Relaxed structures: P63/mmc AuSn(0001) on Fm-3m ZrO2(111)

3 cells of AuSn(0001) on 4 of ZrO2(111), with [01-10] along [10-1]; the film is strained by −4.3% and −4.3% in the plane and +6.3% along its normal. The learned potential PET-MAD placed the film on the substrate, for up to three pairs of terminations. DFT then relaxed up to 6 Å on each side of the interface, with the rest of the substrate held and the rest of the film rigid, and the same atoms of each slab alone.

The interface (15 Au, 56 O, 15 Sn and 28 Zr atoms), relaxed in r2SCAN+rVV10:
114
Lattice="7.1852 0 0 -3.5926 6.2226 0 0 0 48" pbc="T T F"
O 0.003 2.074 6.594
O 3.596 2.074 6.594
O -1.793 5.186 6.594
O 1.799 5.186 6.594
Zr 1.795 3.103 7.388
Zr 5.387 3.103 7.388
Zr -0.002 6.214 7.388
Zr 3.591 6.214 7.388
O 1.798 1.035 8.128
O 5.391 1.035 8.128
O 0.002 4.146 8.128
O 3.595 4.146 8.128
O -1.796 3.109 9.536
O 1.797 3.109 9.536
O -3.592 6.221 9.536
O 0.001 6.221 9.536
Zr 1.792 1.035 10.282
Zr 5.385 1.035 10.282
Zr -0.005 4.146 10.282
Zr 3.588 4.146 10.282
O 0.001 2.072 11.011
O 3.593 2.072 11.011
O -1.796 5.184 11.011
O 1.797 5.184 11.011
O 1.796 1.037 12.48
O 5.389 1.037 12.48
O 0 4.148 12.48
O 3.593 4.148 12.48
Zr 0 2.074 13.214
Zr 3.593 2.074 13.214
Zr -1.796 5.186 13.214
Zr 1.796 5.186 13.214
O 0 0 13.947
O 3.593 0 13.947
O -1.796 3.111 13.947
O 1.796 3.111 13.947
O 0 2.074 15.414
O 3.593 2.074 15.414
O -1.796 5.186 15.414
O 1.796 5.186 15.414
Zr 0 0 16.147
Zr 3.593 0 16.147
Zr -1.796 3.111 16.147
Zr 1.796 3.111 16.147
O 1.796 1.037 16.881
O 5.389 1.037 16.881
O 0 4.148 16.881
O 3.593 4.148 16.881
O 0 0 18.347
O 3.593 0 18.347
O -1.796 3.111 18.347
O 1.796 3.111 18.347
Zr 1.796 1.037 19.081
Zr 5.389 1.037 19.081
Zr 0 4.148 19.081
Zr 3.593 4.148 19.081
O 0 2.074 19.814
O 3.593 2.074 19.814
O -1.796 5.186 19.814
O 1.796 5.186 19.814
O 1.798 1.112 21.265
O 0.067 4.112 21.267
O 3.525 4.11 21.271
O 5.387 1.034 21.36
Zr 0.008 2.078 22.037
Zr 3.582 2.078 22.035
Zr -1.796 5.186 21.98
Zr 1.795 5.174 22.033
O -1.793 3.221 22.716
O -3.495 6.172 22.718
O -0.098 6.169 22.723
O 1.79 3.104 22.904
O -0.224 1.947 24.166
O 3.808 1.955 24.159
O 1.798 5.427 24.152
O -1.8 5.181 24.263
Zr -1.801 3.158 24.882
Zr -3.557 6.201 24.883
Zr -0.029 6.202 24.887
Zr 1.796 3.11 25.056
O 1.802 1.115 25.547
O 0.069 4.105 25.549
O 3.515 4.112 25.558
O 5.368 1.012 26.074
Sn -1.796 5.161 28.097
Sn 5.375 1.016 28.213
Sn 1.785 3.087 28.208
Au 0.597 0.978 29.441
Au 4.194 3.11 29.446
Au 0.568 5.168 29.455
Sn 2.944 1.021 30.964
Sn -0.587 3.11 30.957
Sn 2.999 5.126 30.972
Au 0.585 1.024 32.418
Au 4.192 3.086 32.418
Au 0.592 5.17 32.421
Sn 5.384 1.022 33.896
Sn 1.791 3.096 33.896
Sn -1.801 5.17 33.896
Au 0.594 1.022 35.38
Au 4.186 3.096 35.38
Au 0.594 5.17 35.38
Sn 2.993 1.025 36.863
Sn -0.6 3.099 36.863
Sn 2.993 5.174 36.863
Au 0.597 1.028 38.343
Au 4.189 3.102 38.343
Au 0.597 5.176 38.343
Sn 5.381 1.025 39.995
Sn 1.789 3.099 39.995
Sn -1.804 5.173 39.995
Au 0.589 1.024 41.326
Au 4.181 3.098 41.326
Au 0.589 5.173 41.326

The strained slab of P63/mmc AuSn(0001) alone (15 Au and 15 Sn atoms), relaxed in r2SCAN+rVV10:
30
Lattice="7.1852 0 0 -3.5926 6.2226 0 0 0 26.88" pbc="T T F"
Sn 5.367 0.988 6.847
Sn 1.774 3.062 6.847
Sn -1.818 5.136 6.847
Au 0.572 0.979 8.25
Au 4.165 3.053 8.25
Au 0.572 5.127 8.25
Sn 2.965 0.975 9.727
Sn -0.628 3.049 9.727
Sn 2.965 5.124 9.726
Au 0.58 0.994 11.229
Au 4.173 3.068 11.229
Au 0.58 5.142 11.229
Sn 5.375 1.002 12.691
Sn 1.782 3.076 12.691
Sn -1.811 5.15 12.691
Au 0.584 1.002 14.175
Au 4.177 3.076 14.175
Au 0.584 5.15 14.175
Sn 2.983 1.004 15.659
Sn -0.609 3.079 15.659
Sn 2.983 5.153 15.659
Au 0.587 1.008 17.139
Au 4.18 3.082 17.139
Au 0.587 5.156 17.139
Sn 5.372 1.004 18.791
Sn 1.779 3.078 18.791
Sn -1.813 5.153 18.791
Au 0.579 1.004 20.122
Au 4.172 3.078 20.122
Au 0.579 5.152 20.122

The interface (15 Au, 56 O, 15 Sn and 28 Zr atoms), relaxed in r2SCAN+rVV10:
114
Lattice="7.1852 0 0 -3.5926 6.2226 0 0 0 48" pbc="T T F"
O 0.003 2.074 6.582
O 3.596 2.074 6.582
O -1.793 5.186 6.582
O 1.799 5.186 6.582
Zr 1.795 3.103 7.376
Zr 5.387 3.103 7.376
Zr -0.002 6.214 7.376
Zr 3.591 6.214 7.376
O 1.798 1.035 8.116
O 5.391 1.035 8.116
O 0.002 4.146 8.116
O 3.595 4.146 8.116
O -1.796 3.109 9.524
O 1.797 3.109 9.524
O -3.592 6.221 9.524
O 0.001 6.221 9.524
Zr 1.792 1.035 10.27
Zr 5.385 1.035 10.27
Zr -0.005 4.146 10.27
Zr 3.588 4.146 10.27
O 0.001 2.072 10.998
O 3.593 2.072 10.998
O -1.796 5.184 10.998
O 1.797 5.184 10.998
O 1.796 1.037 12.468
O 5.389 1.037 12.468
O 0 4.148 12.468
O 3.593 4.148 12.468
Zr 0 2.074 13.202
Zr 3.593 2.074 13.202
Zr -1.796 5.186 13.202
Zr 1.796 5.186 13.202
O 0 0 13.935
O 3.593 0 13.935
O -1.796 3.111 13.935
O 1.796 3.111 13.935
O 0 2.074 15.402
O 3.593 2.074 15.402
O -1.796 5.186 15.402
O 1.796 5.186 15.402
Zr 0 0 16.135
Zr 3.593 0 16.135
Zr -1.796 3.111 16.135
Zr 1.796 3.111 16.135
O 1.796 1.037 16.869
O 5.389 1.037 16.869
O 0 4.148 16.869
O 3.593 4.148 16.869
O 0 0 18.335
O 3.593 0 18.335
O -1.796 3.111 18.335
O 1.796 3.111 18.335
Zr 1.796 1.037 19.069
Zr 5.389 1.037 19.069
Zr 0 4.148 19.069
Zr 3.593 4.148 19.069
O 0 2.074 19.802
O 3.593 2.074 19.802
O -1.796 5.186 19.802
O 1.796 5.186 19.802
O -0.06 4.095 21.246
O 1.799 1.051 21.345
O 5.384 1.117 21.276
O 3.649 4.09 21.256
Zr -0.008 2.08 22.004
Zr 3.597 2.079 22.011
Zr -1.797 5.178 22.034
Zr 1.798 5.176 21.994
O 1.784 3.216 22.743
O 0.075 6.132 22.706
O 3.519 6.147 22.694
O -1.792 3.142 22.895
O 0.132 1.947 24.119
O 3.439 1.94 24.107
O -1.803 5.422 24.179
O 1.805 5.216 24.282
Zr 1.784 3.096 24.892
Zr 0.033 6.219 24.889
Zr 3.569 6.216 24.894
Zr -1.77 3.072 24.991
O 3.648 4.041 25.526
O -0.066 4.083 25.54
O 5.39 1.125 25.622
O 1.791 1.149 25.915
Au 3.936 4.503 27.931
Sn 1.573 0.705 28.06
Sn 1.16 4.893 28.466
Au 4.074 1.544 28.639
Au -0.412 2.469 28.641
Sn 4.943 3.741 30.258
Au 5.887 0.299 30.483
Au 1.795 2.232 30.499
Au 0.301 4.546 31.097
Sn 2.76 0.471 32.292
Sn 2.934 4.294 32.358
Sn -0.625 2.049 32.478
Au 0.577 0.064 33.914
Au 4.17 2.139 33.914
Au 0.577 4.213 33.914
Sn 5.367 0.064 35.399
Sn 1.775 2.139 35.399
Sn -1.818 4.213 35.399
Au 0.577 0.066 36.882
Au 4.17 2.14 36.882
Au 0.577 4.214 36.882
Sn 2.974 0.064 38.381
Sn -0.619 2.138 38.381
Sn 2.974 4.212 38.381
Au 0.58 0.065 39.919
Au 4.172 2.139 39.919
Au 0.58 4.214 39.919
Sn 5.37 0.065 41.328
Sn 1.777 2.139 41.328
Sn -1.815 4.213 41.328

The strained slab of P63/mmc AuSn(0001) alone (15 Au and 15 Sn atoms), relaxed in r2SCAN+rVV10:
30
Lattice="7.1852 0 0 -3.5926 6.2226 0 0 0 26.88" pbc="T T F"
Au 2.895 3.211 6.892
Au 5.488 1.659 6.96
Sn 0.216 3.854 6.981
Sn -3.372 5.927 6.957
Au 2.992 0.25 7.06
Sn 4.681 3.306 8.969
Au 1.848 1.764 9.116
Au 0.139 3.953 9.722
Au 3.619 5.831 9.694
Sn -1.032 6.035 11.041
Sn 6.077 1.654 11.19
Sn 2.536 3.643 11.177
Au 3.766 1.65 12.634
Au 0.173 3.724 12.634
Au 3.766 5.798 12.634
Sn 1.371 1.65 14.118
Sn 4.963 3.724 14.118
Sn 1.371 5.798 14.118
Au 3.766 1.651 15.602
Au 0.173 3.725 15.602
Au 3.766 5.799 15.602
Sn 6.162 1.649 17.101
Sn 2.57 3.723 17.101
Sn -1.023 5.798 17.101
Au 3.768 1.651 18.639
Au 0.175 3.725 18.639
Au 3.768 5.799 18.639
Sn 1.373 1.65 20.048
Sn 4.966 3.724 20.048
Sn 1.373 5.798 20.048
